Relaxed structures from a DFT study of Mg substituting for Ti at the (011) twin boundary in C54 TiSi2

They can include metastable forms and reference structures, such as a clean host or a free molecule. Learned potentials proposed many of the starting structures, and made any amorphous part.

A periodic cell (MgSi64Ti31), relaxed in r2SCAN:
96
Lattice="9.5577 0 0 4.7789 8.228 8.5215 4.7789 -8.228 8.5215" pbc="T T T"
Ti 2.383 -0.001 0.014
Ti 5.972 -2.04 2.128
Ti 10.75 -2.04 2.13
Si 3.584 -0.719 2.129
Si 8.362 -0.713 2.129
Si 5.975 0.727 2.13
Si 10.747 0.725 2.132
Ti 3.582 2.055 2.13
Ti 8.361 2.056 2.129
Ti 4.782 0 4.248
Si 2.388 1.337 4.247
Si 4.778 2.779 4.248
Ti 7.173 -4.102 4.268
Ti 11.936 -4.115 4.264
Si 4.78 -2.776 4.258
Si 9.562 -2.784 4.256
Si 2.389 -1.326 4.261
Si 7.169 -1.328 4.261
Ti 9.558 0.013 4.265
Si 7.169 1.335 4.252
Si 9.554 2.78 4.252
Ti 7.165 4.108 4.265
Ti 5.97 -6.163 6.41
Ti 10.753 -6.185 6.41
Si 8.358 -4.847 6.415
Si 13.134 -4.838 6.399
Si 5.974 -3.391 6.397
Si 10.746 -3.399 6.401
Ti 8.357 -2.066 6.386
Ti 13.136 -2.054 6.394
Si 5.967 -0.717 6.38
Si 10.753 -0.724 6.385
Si 3.579 0.732 6.369
Si 8.352 0.723 6.383
Ti 10.748 2.044 6.37
Ti 5.973 2.064 6.37
Si 3.587 3.381 6.368
Si 8.37 3.39 6.382
Si 5.969 4.837 6.386
Si 10.755 4.829 6.382
Ti 3.585 6.163 6.393
Si 4.798 1.287 8.449
Si 11.922 2.826 8.449
Ti 11.942 -8.213 8.518
Si 9.556 -6.892 8.533
Si 14.333 -6.892 8.528
Si 7.164 -5.449 8.535
Si 11.945 -5.446 8.53
Ti 4.779 -4.121 8.518
Ti 9.561 -4.106 8.536
Si 7.168 -2.788 8.521
Si 11.949 -2.785 8.521
Si 4.781 -1.329 8.525
Si 9.555 -1.336 8.524
Ti 7.156 0.005 8.519
Ti 11.951 -0.007 8.515
Si 9.553 1.344 8.505
Si 7.166 2.771 8.506
Ti 9.565 4.114 8.521
Ti 14.329 4.126 8.515
Si 11.94 5.445 8.524
Si 7.165 5.452 8.523
Si 9.553 6.903 8.522
Si 14.33 6.899 8.521
Ti 5.972 -2.076 10.65
Si 10.67 0.658 10.626
Si 6.053 3.458 10.624
Si 10.754 -4.836 10.652
Si 15.527 -4.837 10.651
Si 8.36 -3.394 10.652
Si 13.14 -3.399 10.652
Ti 10.751 -2.075 10.651
Si 13.143 -0.828 10.651
Si 8.361 -0.742 10.651
Si 6.05 0.657 10.677
Ti 8.361 2.058 10.65
Mg 13.141 2.058 10.652
Si 10.673 3.458 10.678
Si 8.361 4.858 10.653
Si 13.139 4.945 10.652
Ti 7.163 -4.107 12.77
Si 9.556 -2.787 12.781
Si 14.333 -2.783 12.782
Si 7.165 -1.336 12.779
Si 11.94 -1.328 12.777
Ti 9.566 0.004 12.785
Ti 14.33 -0.005 12.789
Si 16.728 1.345 12.797
Si 9.554 2.77 12.798
Si 11.925 1.287 12.855
Si 14.355 2.828 12.857
Ti 13.144 -2.054 14.907
Si 10.758 -0.715 14.922
Si 15.529 -0.726 14.917
Si 8.37 0.723 14.922
Si 13.144 0.731 14.936

A periodic cell (MgSi128Ti63), relaxed in r2SCAN with the first 40 atoms held:
192
Lattice="9.5577 5.9227 0 -9.5577 5.9227 0 0 0 23.9105" pbc="T T T"
Ti -0.637 1.711 0
Ti -4.143 4.672 0
Ti 0.637 4.673 0
Ti 5.416 4.672 0
Ti -5.416 7.634 0
Ti -0.637 7.634 0
Ti 4.142 7.634 0
Ti 0.637 10.595 0
Si -3 2.649 1.154
Si 1.779 2.649 1.154
Si -6.558 5.611 1.154
Si -1.779 5.611 1.154
Si 3 5.611 1.154
Si 7.779 5.611 1.154
Si -3 8.572 1.154
Si 1.779 8.572 1.154
Si 0.604 0.649 1.992
Si -5.383 3.61 1.992
Si -0.604 3.61 1.992
Si 4.175 3.611 1.992
Si -4.175 6.572 1.992
Si 0.604 6.572 1.992
Si 5.383 6.572 1.992
Si -0.604 9.533 1.992
Si 0.604 0.649 21.918
Si -5.383 3.61 21.918
Si -0.604 3.61 21.918
Si 4.175 3.611 21.918
Si -4.175 6.572 21.918
Si 0.604 6.572 21.918
Si 5.383 6.572 21.918
Si -0.604 9.533 21.918
Si -3 2.649 22.756
Si 1.779 2.649 22.756
Si -6.558 5.611 22.756
Si -1.779 5.611 22.756
Si 3 5.611 22.756
Si 7.779 5.611 22.756
Si -3 8.572 22.756
Si 1.779 8.572 22.756
Ti -1.779 1.574 3.026
Ti -3.001 4.534 3.025
Ti 1.778 4.534 3.026
Ti 6.558 4.534 3.026
Ti -6.555 7.496 3.025
Ti -1.778 7.496 3.025
Ti 3 7.496 3.028
Ti 1.778 10.457 3.026
Si 0.591 2.504 3.973
Si -5.366 5.466 3.975
Si -0.59 5.467 3.975
Si 4.19 5.465 3.976
Si -4.189 8.429 3.977
Si 0.587 8.427 3.977
Si 5.367 8.43 3.977
Si -0.591 11.387 3.972
Si -1.789 3.515 5.014
Si 2.993 3.517 5.017
Si -7.769 6.478 5.013
Si -2.99 6.479 5.019
Si 1.786 6.481 5.021
Si 6.563 6.477 5.016
Si -1.786 9.44 5.022
Si 2.993 9.443 5.018
Ti -0.598 1.476 5.966
Ti -4.183 4.44 5.976
Ti 0.598 4.435 5.965
Ti 5.376 4.437 5.977
Ti -5.372 7.397 5.973
Ti -0.597 7.399 5.986
Ti 4.177 7.398 5.972
Ti 0.597 10.365 5.968
Si -2.994 2.396 6.92
Si 1.788 2.394 6.92
Si -6.567 5.359 6.919
Si -1.789 5.355 6.924
Si 2.991 5.354 6.921
Si 7.766 5.361 6.921
Si -2.987 8.317 6.93
Si 1.788 8.324 6.924
Si 0.592 0.452 7.955
Si -5.374 3.414 7.973
Si -0.589 3.399 7.957
Si 4.185 3.408 7.965
Si -4.19 6.369 7.977
Si 0.598 6.377 7.987
Si 5.366 6.375 7.973
Si -0.593 9.346 7.972
Ti -1.789 1.381 8.918
Ti -3.002 4.329 8.916
Ti 1.781 4.325 8.905
Ti 6.564 4.343 8.921
Ti -6.565 7.304 8.92
Ti -1.783 7.292 8.927
Ti 2.994 7.305 8.933
Ti 1.778 10.272 8.914
Si -0.592 5.171 9.857
Si 0.599 8.234 9.893
Si -0.591 11.208 9.933
Si 0.599 2.295 9.956
Si -5.396 5.257 9.952
Si 4.186 5.256 9.952
Si -4.183 8.248 9.958
Si 5.382 8.214 9.955
Si -1.796 3.256 10.808
Si 2.986 3.269 10.801
Si -7.775 6.223 10.8
Si -3.113 6.216 10.764
Si 1.844 6.164 10.791
Si 6.569 6.217 10.801
Si 2.985 9.188 10.804
Si -1.728 9.252 10.801
Ti -0.63 1.237 11.956
Ti -4.138 4.191 11.956
Ti 0.641 4.165 11.956
Ti 5.422 4.179 11.956
Mg -0.677 6.961 11.956
Ti -5.411 7.182 11.956
Ti 4.142 7.163 11.956
Ti 0.617 10.146 11.955
Si -1.795 3.257 13.103
Si 2.987 3.27 13.111
Si -7.775 6.222 13.112
Si -3.112 6.216 13.148
Si 1.842 6.164 13.121
Si 6.568 6.216 13.11
Si 2.986 9.189 13.107
Si -1.727 9.251 13.113
Si 0.599 2.294 13.956
Si -5.396 5.258 13.959
Si 4.184 5.257 13.958
Si -4.184 8.249 13.955
Si 0.599 8.234 14.019
Si 5.381 8.214 13.957
Si -0.592 11.209 13.976
Si -0.593 5.172 14.055
Ti -1.789 1.382 14.992
Ti -3.003 4.328 14.996
Ti 1.78 4.326 15.006
Ti 6.563 4.344 14.991
Ti -6.566 7.305 14.989
Ti -1.782 7.292 14.983
Ti 2.993 7.306 14.977
Ti 1.778 10.271 14.999
Si -5.375 3.414 15.938
Si 4.184 3.407 15.946
Si -4.191 6.368 15.935
Si 0.598 6.378 15.925
Si 5.365 6.375 15.939
Si -0.594 9.344 15.94
Si 0.591 0.45 15.958
Si -0.59 3.398 15.953
Si -2.994 2.397 16.99
Si 1.787 2.396 16.989
Si -6.567 5.359 16.993
Si -1.789 5.354 16.987
Si 2.99 5.353 16.991
Si 7.765 5.36 16.991
Si -2.989 8.318 16.98
Si 1.787 8.325 16.986
Ti -0.598 1.474 17.947
Ti -4.183 4.441 17.933
Ti 0.597 4.437 17.944
Ti 5.376 4.439 17.932
Ti -5.373 7.396 17.939
Ti -0.598 7.398 17.926
Ti 4.177 7.397 17.94
Ti 0.597 10.367 17.942
Si -1.789 3.515 18.897
Si 2.993 3.517 18.893
Si -7.769 6.48 18.897
Si -2.991 6.481 18.891
Si 1.786 6.482 18.888
Si 6.563 6.477 18.894
Si -1.787 9.44 18.89
Si 2.993 9.443 18.893
Si 0.591 2.505 19.937
Si -5.366 5.467 19.935
Si -0.59 5.469 19.933
Si 4.19 5.466 19.934
Si -4.189 8.43 19.934
Si 0.586 8.428 19.933
Si 5.367 8.431 19.933
Si -0.591 11.387 19.938
Ti -1.779 1.574 20.884
Ti -3.001 4.534 20.887
Ti 1.778 4.534 20.885
Ti 6.558 4.533 20.886
Ti -6.555 7.497 20.885
Ti -1.778 7.496 20.884
Ti 3 7.497 20.882
Ti 1.778 10.456 20.886

A periodic cell (MgSi128Ti63), relaxed in r2SCAN with the first 40 atoms held:
192
Lattice="9.5577 5.9227 0 -9.5577 5.9227 0 0 0 23.9105" pbc="T T T"
Ti -0.637 1.711 0
Ti -4.143 4.672 0
Ti 0.637 4.673 0
Ti 5.416 4.672 0
Ti -5.416 7.634 0
Ti -0.637 7.634 0
Ti 4.142 7.634 0
Ti 0.637 10.595 0
Si -3 2.649 1.154
Si 1.779 2.649 1.154
Si -6.558 5.611 1.154
Si -1.779 5.611 1.154
Si 3 5.611 1.154
Si 7.779 5.611 1.154
Si -3 8.572 1.154
Si 1.779 8.572 1.154
Si 0.604 0.649 1.992
Si -5.383 3.61 1.992
Si -0.604 3.61 1.992
Si 4.175 3.611 1.992
Si -4.175 6.572 1.992
Si 0.604 6.572 1.992
Si 5.383 6.572 1.992
Si -0.604 9.533 1.992
Si 0.604 0.649 21.918
Si -5.383 3.61 21.918
Si -0.604 3.61 21.918
Si 4.175 3.611 21.918
Si -4.175 6.572 21.918
Si 0.604 6.572 21.918
Si 5.383 6.572 21.918
Si -0.604 9.533 21.918
Si -3 2.649 22.756
Si 1.779 2.649 22.756
Si -6.558 5.611 22.756
Si -1.779 5.611 22.756
Si 3 5.611 22.756
Si 7.779 5.611 22.756
Si -3 8.572 22.756
Si 1.779 8.572 22.756
Ti -1.777 1.578 3.019
Ti -3.001 4.536 3.019
Ti 1.782 4.533 3.027
Ti 6.558 4.536 3.039
Ti -6.556 7.498 3.029
Ti -1.776 7.493 3.019
Ti 3.001 7.497 3.029
Ti 1.772 10.457 3.024
Si 0.59 2.506 3.968
Si -5.37 5.466 3.968
Si -0.589 5.465 3.971
Si 4.194 5.466 3.977
Si -4.187 8.424 3.975
Si 0.589 8.425 3.973
Si 5.366 8.436 3.968
Si -0.592 11.396 3.976
Si -1.79 3.526 5.008
Si 2.993 3.514 5.026
Si -7.774 6.486 5.026
Si -2.99 6.469 5.01
Si 1.783 6.477 5.013
Si 6.563 6.504 5.017
Si -1.781 9.436 5.031
Si 2.986 9.452 5.021
Ti -0.593 1.494 5.971
Ti -4.193 4.44 5.971
Ti 0.587 4.439 5.974
Ti 5.383 4.438 5.973
Ti -5.374 7.383 5.967
Ti -0.595 7.385 5.963
Ti 4.181 7.41 5.958
Ti 0.591 10.363 5.986
Si 7.797 5.378 6.848
Si -2.986 2.407 6.909
Si 1.784 2.392 6.928
Si -6.567 5.349 6.93
Si -1.795 5.355 6.936
Si 2.977 5.381 6.929
Si -2.988 8.237 6.853
Si 1.793 8.305 6.922
Si 4.094 3.381 7.898
Si 0.59 0.452 7.971
Si -5.368 3.406 7.972
Si -0.594 3.405 7.974
Si -4.2 6.381 7.992
Si 0.578 6.369 7.98
Si 5.349 6.465 7.966
Si -0.512 9.266 7.954
Ti -1.784 1.385 8.93
Ti -3.004 4.336 8.934
Ti 1.783 4.338 8.932
Mg 6.52 4.312 8.859
Ti -6.552 7.307 8.939
Ti -1.786 7.295 8.941
Ti 3.005 7.291 8.933
Ti 1.773 10.26 8.935
Si 0.593 2.3 9.972
Si -5.385 5.261 9.984
Si -0.606 5.263 9.979
Si 4.101 5.29 10.035
Si -4.194 8.152 10.008
Si 0.612 8.217 9.989
Si 5.374 8.219 9.977
Si -0.562 11.211 9.987
Si 2.991 3.246 10.815
Si -1.79 3.26 10.817
Si -7.778 6.227 10.819
Si -2.999 6.199 10.829
Si 1.779 6.221 10.821
Si 6.557 6.258 10.848
Si -1.783 9.18 10.836
Si 2.995 9.188 10.818
Ti -0.642 1.245 11.978
Ti -4.155 4.191 11.981
Ti 0.627 4.197 11.972
Ti 5.413 4.204 11.971
Ti -5.425 7.141 11.988
Ti -0.638 7.148 11.979
Ti 4.142 7.176 11.983
Ti 0.623 10.116 11.965
Si -1.782 3.267 13.128
Si 2.997 3.26 13.121
Si -7.799 6.222 13.129
Si -3.01 6.22 13.129
Si 1.775 6.22 13.127
Si 6.55 6.239 13.139
Si -1.772 9.174 13.132
Si 2.989 9.191 13.126
Si 0.598 2.303 13.969
Si -5.39 5.258 13.972
Si -0.609 5.26 13.965
Si 4.171 5.264 13.964
Si -4.181 8.222 13.964
Si 0.6 8.214 13.972
Si 5.373 8.23 13.979
Si -0.615 11.188 13.961
Ti -1.78 1.383 15.003
Ti -3.005 4.338 15.002
Ti 1.777 4.336 14.996
Ti 6.551 4.337 14.988
Ti -6.563 7.301 14.99
Ti -1.782 7.295 14.998
Ti 2.995 7.303 14.993
Ti 1.768 10.259 15
Si 0.585 0.446 15.946
Si 4.185 3.405 15.949
Si -4.194 6.367 15.949
Si 0.588 6.367 15.947
Si -0.596 9.328 15.945
Si -5.376 3.403 15.953
Si -0.593 3.407 15.952
Si 5.365 6.366 15.95
Si -2.997 2.397 16.991
Si 1.785 2.395 16.988
Si -6.571 5.358 16.989
Si -1.79 5.355 16.992
Si 2.988 5.356 16.989
Si 7.765 5.354 16.989
Si -2.995 8.318 16.988
Si 1.784 8.316 16.99
Ti -0.6 1.473 17.943
Ti -4.186 4.439 17.94
Ti 0.595 4.438 17.941
Ti 5.372 4.438 17.939
Ti -5.378 7.396 17.944
Ti -0.599 7.395 17.943
Ti 4.179 7.394 17.946
Ti 0.593 10.361 17.938
Si -1.788 3.515 18.896
Si 2.99 3.516 18.895
Si -7.773 6.478 18.894
Si -2.993 6.478 18.895
Si 1.786 6.478 18.894
Si 6.564 6.478 18.894
Si -1.789 9.439 18.894
Si 2.99 9.439 18.895
Si 0.589 2.505 19.935
Si -5.37 5.466 19.937
Si -0.592 5.465 19.936
Si 4.188 5.465 19.936
Si -4.19 8.429 19.936
Si 0.589 8.427 19.936
Si 5.368 8.428 19.936
Si -0.591 11.388 19.936
Ti -1.779 1.573 20.885
Ti -3.001 4.532 20.889
Ti 1.777 4.532 20.888
Ti 6.556 4.532 20.888
Ti -6.558 7.497 20.885
Ti -1.778 7.497 20.885
Ti 3 7.496 20.885
Ti 1.777 10.455 20.888

A slab (MgSi128Ti63), relaxed in r2SCAN with the first 40 atoms held:
192
Lattice="9.5577 5.9227 0 -9.5577 5.9227 0 0 0 36.36" pbc="T T F"
Si 0.636 0.672 14.702
Si -5.349 3.63 14.705
Si -0.57 3.63 14.705
Si 4.209 3.63 14.705
Si -4.143 6.595 14.702
Si 0.636 6.595 14.702
Si 5.415 6.595 14.702
Si -0.57 9.553 14.705
Si -2.964 2.669 15.547
Si 1.815 2.669 15.547
Si -6.527 5.633 15.548
Si -1.748 5.633 15.548
Si 3.031 5.633 15.548
Si 7.81 5.633 15.548
Si -2.964 8.592 15.547
Si 1.815 8.592 15.547
Ti -0.604 1.732 16.701
Ti -4.108 4.691 16.7
Ti 0.671 4.692 16.7
Ti 5.45 4.691 16.7
Ti -5.383 7.656 16.701
Ti -0.604 7.655 16.701
Ti 4.175 7.655 16.701
Ti 0.671 10.614 16.7
Si -2.963 2.673 17.856
Si 1.816 2.673 17.856
Si -6.526 5.635 17.856
Si -1.747 5.635 17.856
Si 3.032 5.635 17.856
Si 7.811 5.635 17.856
Si -2.963 8.596 17.856
Si 1.816 8.596 17.856
Si 0.637 0.671 18.694
Si -5.348 3.632 18.695
Si -0.569 3.632 18.695
Si 4.21 3.632 18.695
Si -4.142 6.594 18.694
Si 0.637 6.594 18.694
Si 5.416 6.594 18.694
Si -0.569 9.555 18.695
Si -0.215 3.078 6.498
Si 4.565 3.078 6.498
Si -0.214 9.001 6.498
Si 4.564 9.001 6.498
Si -5.43 5.34 6.906
Si -0.652 5.34 6.906
Si 4.128 5.34 6.906
Si -0.651 11.263 6.906
Ti -2.95 4.286 7.746
Ti 1.828 4.286 7.747
Ti 6.607 4.286 7.746
Ti 1.829 10.208 7.747
Ti -1.767 1.413 7.801
Ti -6.546 7.336 7.801
Ti -1.767 7.336 7.801
Ti 3.012 7.336 7.802
Si -8.889 6.335 8.734
Si -4.11 6.335 8.734
Si 0.668 6.335 8.734
Si 5.447 6.335 8.734
Si -5.333 3.397 8.818
Si -0.554 3.397 8.818
Si 4.225 3.397 8.818
Si -0.554 9.32 8.818
Si -2.967 2.441 9.727
Si 1.812 2.441 9.727
Si -6.502 5.354 9.726
Si -1.723 5.354 9.726
Si 3.056 5.354 9.726
Si 7.835 5.354 9.726
Si -2.967 8.363 9.727
Si 1.812 8.363 9.727
Ti -0.564 1.477 10.703
Ti -4.131 4.471 10.728
Ti 0.648 4.471 10.728
Ti 5.427 4.471 10.728
Ti -5.343 7.4 10.703
Ti -0.564 7.4 10.703
Ti 4.215 7.4 10.703
Ti 0.648 10.394 10.728
Si -1.753 3.527 11.686
Si 3.026 3.527 11.686
Si -7.726 6.507 11.668
Si -2.947 6.507 11.668
Si 1.831 6.507 11.668
Si 6.61 6.507 11.668
Si -1.753 9.45 11.686
Si 3.026 9.45 11.686
Si 0.622 2.517 12.719
Si -5.333 5.48 12.723
Si -0.554 5.48 12.723
Si 4.224 5.48 12.723
Si -4.157 8.44 12.719
Si 0.621 8.44 12.719
Si 5.4 8.44 12.719
Si -0.554 11.403 12.723
Ti -1.749 1.593 13.67
Ti -2.965 4.554 13.671
Ti 1.814 4.553 13.672
Ti 6.593 4.554 13.672
Ti -6.528 7.516 13.67
Ti -1.749 7.516 13.67
Ti 3.03 7.516 13.671
Ti 1.814 10.476 13.672
Ti -1.744 1.595 19.729
Ti -2.968 4.556 19.727
Ti 1.812 4.556 19.727
Ti 6.593 4.556 19.731
Ti -6.525 7.518 19.729
Ti -1.744 7.519 19.731
Ti 3.034 7.517 19.727
Ti 1.813 10.479 19.727
Si 0.624 2.527 20.68
Si -5.336 5.49 20.684
Si -0.556 5.487 20.679
Si 4.223 5.49 20.68
Si -4.157 8.45 20.683
Si 5.399 8.45 20.68
Si 0.624 8.454 20.684
Si -0.552 11.409 20.683
Si -1.756 3.538 21.721
Si 3.023 3.536 21.721
Si -7.737 6.498 21.724
Si -2.958 6.499 21.723
Si 1.82 6.495 21.716
Si 6.601 6.502 21.724
Si -1.756 9.469 21.733
Si 3.023 9.461 21.723
Ti -0.564 1.499 22.674
Ti -4.149 4.462 22.68
Ti 0.627 4.458 22.677
Ti 5.408 4.462 22.677
Ti -5.343 7.416 22.679
Ti -0.566 7.421 22.672
Ti 4.215 7.419 22.68
Ti 0.625 10.386 22.7
Si -2.95 2.42 23.631
Si 1.823 2.417 23.63
Si -6.538 5.382 23.637
Si -1.758 5.38 23.638
Si 3.019 5.383 23.634
Si 7.795 5.392 23.646
Si -2.964 8.341 23.634
Si 1.819 8.347 23.633
Si 0.615 0.472 24.688
Si -5.33 3.434 24.685
Si -0.565 3.426 24.672
Si 4.22 3.426 24.672
Si -4.149 6.378 24.669
Si 0.614 6.377 24.66
Si 5.425 6.384 24.671
Si -0.571 9.382 24.706
Ti -1.751 1.411 25.648
Ti -2.954 4.331 25.643
Ti 1.818 4.359 25.647
Ti -6.542 7.328 25.634
Ti -1.766 7.337 25.631
Ti 3.042 7.323 25.611
Ti 1.828 10.263 25.625
Ti 6.618 4.346 25.669
Si 0.645 2.313 26.642
Si -5.376 5.308 26.628
Si -0.609 5.286 26.604
Si 4.222 5.28 26.586
Si -4.141 8.246 26.642
Si 0.624 8.189 26.552
Si 5.441 8.212 26.659
Si -0.526 11.237 26.693
Si -3.002 6.252 27.529
Si 1.804 6.299 27.481
Si 3.163 9.176 27.543
Si -1.749 3.293 27.649
Si 3.017 3.3 27.627
Si -7.777 6.243 27.551
Si 6.627 6.238 27.565
Si -1.756 9.203 27.651
Ti -0.644 7.097 28.549
Ti -4.213 4.275 28.573
Ti 0.633 4.323 28.568
Ti 5.337 4.281 28.617
Ti -5.381 7.171 28.601
Ti -0.561 1.28 28.651
Ti 4.196 7.078 28.653
Mg 0.749 9.835 28.879
Si -3.073 2.315 29.49
Si -3.036 8.169 29.455
Si 1.829 2.359 29.557
Si 2.99 4.641 29.718
Si -2.566 5.879 29.824
Si 1.677 6.633 29.778
Si -7.368 5.979 29.865
Si 6.916 5.984 29.882

A slab (MgSi128Ti63), relaxed in r2SCAN with the first 40 atoms held:
192
Lattice="9.5577 5.9227 0 -9.5577 5.9227 0 0 0 36.36" pbc="T T F"
Si 0.636 0.672 14.702
Si -5.349 3.63 14.705
Si -0.57 3.63 14.705
Si 4.209 3.63 14.705
Si -4.143 6.595 14.702
Si 0.636 6.595 14.702
Si 5.415 6.595 14.702
Si -0.57 9.553 14.705
Si -2.964 2.669 15.547
Si 1.815 2.669 15.547
Si -6.527 5.633 15.548
Si -1.748 5.633 15.548
Si 3.031 5.633 15.548
Si 7.81 5.633 15.548
Si -2.964 8.592 15.547
Si 1.815 8.592 15.547
Ti -0.604 1.732 16.701
Ti -4.108 4.691 16.7
Ti 0.671 4.692 16.7
Ti 5.45 4.691 16.7
Ti -5.383 7.656 16.701
Ti -0.604 7.655 16.701
Ti 4.175 7.655 16.701
Ti 0.671 10.614 16.7
Si -2.963 2.673 17.856
Si 1.816 2.673 17.856
Si -6.526 5.635 17.856
Si -1.747 5.635 17.856
Si 3.032 5.635 17.856
Si 7.811 5.635 17.856
Si -2.963 8.596 17.856
Si 1.816 8.596 17.856
Si 0.637 0.671 18.694
Si -5.348 3.632 18.695
Si -0.569 3.632 18.695
Si 4.21 3.632 18.695
Si -4.142 6.594 18.694
Si 0.637 6.594 18.694
Si 5.416 6.594 18.694
Si -0.569 9.555 18.695
Si -0.214 3.078 6.499
Si 4.567 3.077 6.498
Si -0.214 9.001 6.499
Si 4.567 9 6.499
Si -5.43 5.339 6.907
Si -0.651 5.34 6.906
Si 4.127 5.339 6.906
Si -0.651 11.263 6.906
Ti -2.95 4.285 7.747
Ti 1.828 4.286 7.747
Ti 6.608 4.286 7.747
Ti 1.828 10.208 7.747
Ti -1.768 1.413 7.801
Ti -6.546 7.336 7.801
Ti -1.768 7.336 7.801
Ti 3.011 7.336 7.801
Si -8.89 6.335 8.734
Si -4.111 6.335 8.734
Si 0.668 6.335 8.735
Si 5.447 6.335 8.734
Si -5.333 3.397 8.818
Si -0.554 3.397 8.818
Si 4.225 3.397 8.818
Si -0.554 9.319 8.818
Si -2.967 2.44 9.727
Si 1.812 2.44 9.727
Si -6.502 5.354 9.726
Si -1.723 5.354 9.726
Si 3.056 5.354 9.726
Si 7.835 5.354 9.726
Si -2.967 8.363 9.727
Si 1.812 8.363 9.727
Ti -0.564 1.477 10.704
Ti -4.131 4.471 10.728
Ti 0.648 4.471 10.729
Ti 5.426 4.471 10.728
Ti -5.343 7.4 10.703
Ti -0.564 7.4 10.704
Ti 4.215 7.4 10.704
Ti 0.648 10.394 10.729
Si -1.753 3.527 11.686
Si 3.026 3.527 11.686
Si -7.726 6.507 11.668
Si -2.948 6.507 11.669
Si 1.831 6.507 11.669
Si 6.61 6.507 11.669
Si -1.753 9.45 11.686
Si 3.026 9.45 11.686
Si 0.622 2.518 12.719
Si -5.333 5.481 12.723
Si -0.554 5.48 12.723
Si 4.225 5.48 12.723
Si -4.157 8.44 12.719
Si 0.621 8.44 12.719
Si 5.401 8.44 12.719
Si -0.554 11.403 12.723
Ti -1.749 1.593 13.671
Ti -2.965 4.553 13.672
Ti 1.814 4.554 13.672
Ti 6.593 4.554 13.672
Ti -6.528 7.516 13.671
Ti -1.749 7.516 13.671
Ti 3.03 7.516 13.671
Ti 1.814 10.476 13.672
Ti -1.745 1.595 19.729
Ti -2.966 4.556 19.728
Ti 1.812 4.557 19.728
Ti 6.591 4.557 19.728
Ti -6.522 7.517 19.728
Ti -1.744 7.517 19.729
Ti 3.034 7.517 19.73
Ti 1.812 10.479 19.726
Si 0.624 2.528 20.681
Si -5.334 5.487 20.681
Si -0.554 5.489 20.683
Si 4.225 5.487 20.683
Si -4.155 8.451 20.683
Si 0.622 8.451 20.684
Si 5.402 8.452 20.684
Si -0.557 11.41 20.677
Si -1.756 3.541 21.725
Si 3.023 3.538 21.724
Si -7.737 6.496 21.716
Si -2.956 6.496 21.72
Si 1.82 6.497 21.723
Si 6.601 6.497 21.723
Si -1.755 9.461 21.724
Si 3.024 9.464 21.721
Ti -0.562 1.497 22.676
Ti -4.15 4.464 22.684
Ti 0.628 4.456 22.678
Ti 5.409 4.457 22.683
Ti -5.339 7.42 22.681
Ti -0.563 7.42 22.689
Ti 4.216 7.423 22.681
Ti 0.627 10.385 22.672
Si -2.948 2.429 23.638
Si 1.82 2.415 23.63
Si -6.539 5.382 23.633
Si -1.76 5.382 23.641
Si 3.025 5.378 23.631
Si 7.804 5.378 23.635
Si -2.949 8.346 23.637
Si 1.82 8.354 23.634
Si 0.633 0.448 24.662
Si -5.332 3.449 24.688
Si -0.552 3.442 24.692
Si 4.218 3.43 24.68
Si -4.148 6.384 24.677
Si 0.643 6.385 24.677
Si 5.422 6.383 24.665
Si -0.551 9.361 24.69
Ti -1.735 1.408 25.634
Ti 1.826 4.333 25.638
Ti 6.611 4.337 25.647
Ti -6.534 7.321 25.623
Ti -1.751 7.328 25.631
Ti 3.038 7.339 25.614
Ti -2.942 4.352 25.671
Ti 1.824 10.256 25.65
Si 0.671 2.283 26.636
Si -5.36 5.295 26.637
Si -0.544 5.276 26.607
Si 4.211 5.309 26.586
Si 0.658 8.215 26.622
Si 5.455 8.217 26.608
Si -0.566 11.209 26.644
Si -4.143 8.253 26.655
Si -7.733 6.222 27.542
Si 1.908 6.243 27.538
Si -3.03 6.279 27.536
Si 6.633 6.254 27.54
Si 3.044 3.274 27.622
Si 3.054 9.191 27.63
Si -1.703 3.287 27.655
Si -1.757 9.261 27.67
Ti -0.551 1.212 28.619
Ti -4.137 4.248 28.553
Ti 0.692 4.233 28.556
Ti 5.309 4.341 28.598
Ti -5.354 7.148 28.613
Ti 4.27 7.157 28.607
Ti 0.637 10.093 28.582
Mg -0.596 7.091 28.878
Si 1.761 2.222 29.449
Si -2.986 2.276 29.482
Si 1.915 8.109 29.519
Si -3.217 8.318 29.583
Si 2.514 5.679 29.761
Si -7.361 5.871 29.845
Si 6.983 5.926 29.853
Si -2.996 6.069 29.941
